Relaxed crystal structures

Sc2Ta3C5 (C2/m), relaxed in r2SCAN:
{"group": "C2/m", "cell": {"a": 10.645, "b": 3.185, "c": 7.813, "beta": 119.72}, "sites": [["Ta", "2a", 0, 0, 0], ["Sc", "4i", 0.7979, 0, 0.1972], ["Ta", "4i", 0.5993, 0, 0.4022], ["C", "2c", 0, 0, 0.5], ["C", "4i", 0.1961, 0, 0.3039], ["C", "4i", 0.4095, 0, 0.1033]]}

LuTa2C3 (Immm), relaxed in r2SCAN:
{"group": "Immm", "cell": {"a": 3.216, "b": 9.718, "c": 4.562}, "sites": [["Lu", "2a", 0, 0, 0], ["Ta", "4g", 0, 0.3342, 0], ["C", "2c", 0.5, 0.5, 0], ["C", "4h", 0, 0.3234, 0.5]]}

Ta3C2S2 (P-3m1), relaxed in r2SCAN:
{"group": "P-3m1", "cell": {"a": 3.195, "c": 11.627}, "sites": [["Ta", "1a", 0, 0, 0], ["C", "2d", "1/3", "2/3", 0.1082], ["Ta", "2d", "1/3", "2/3", 0.7808], ["S", "2d", "1/3", "2/3", 0.3594]]}

Ta3C2S2 (P3m1), relaxed in r2SCAN:
{"group": "P3m1", "cell": {"a": 3.217, "c": 11.543}, "sites": [["Ta", "1a", 0, 0, 0], ["C", "1b", "1/3", "2/3", 0.1082], ["Ta", "1c", "2/3", "1/3", 0.2179], ["S", "1b", "1/3", "2/3", 0.3595], ["C", "1c", "2/3", "1/3", 0.8895], ["Ta", "1b", "1/3", "2/3", 0.783], ["S", "1a", 0, 0, 0.6437]]}

Zr3TaC4 (C2/m), relaxed in r2SCAN:
{"group": "C2/m", "cell": {"a": 10.895, "b": 3.279, "c": 5.685, "beta": 100.1}, "sites": [["Ta", "2a", 0, 0, 0], ["Zr", "4i", 0.7512, 0, 0.2493], ["Zr", "2d", 0, 0.5, 0.5], ["C", "4i", 0.1227, 0, 0.3651], ["C", "4i", 0.3805, 0, 0.1187]]}
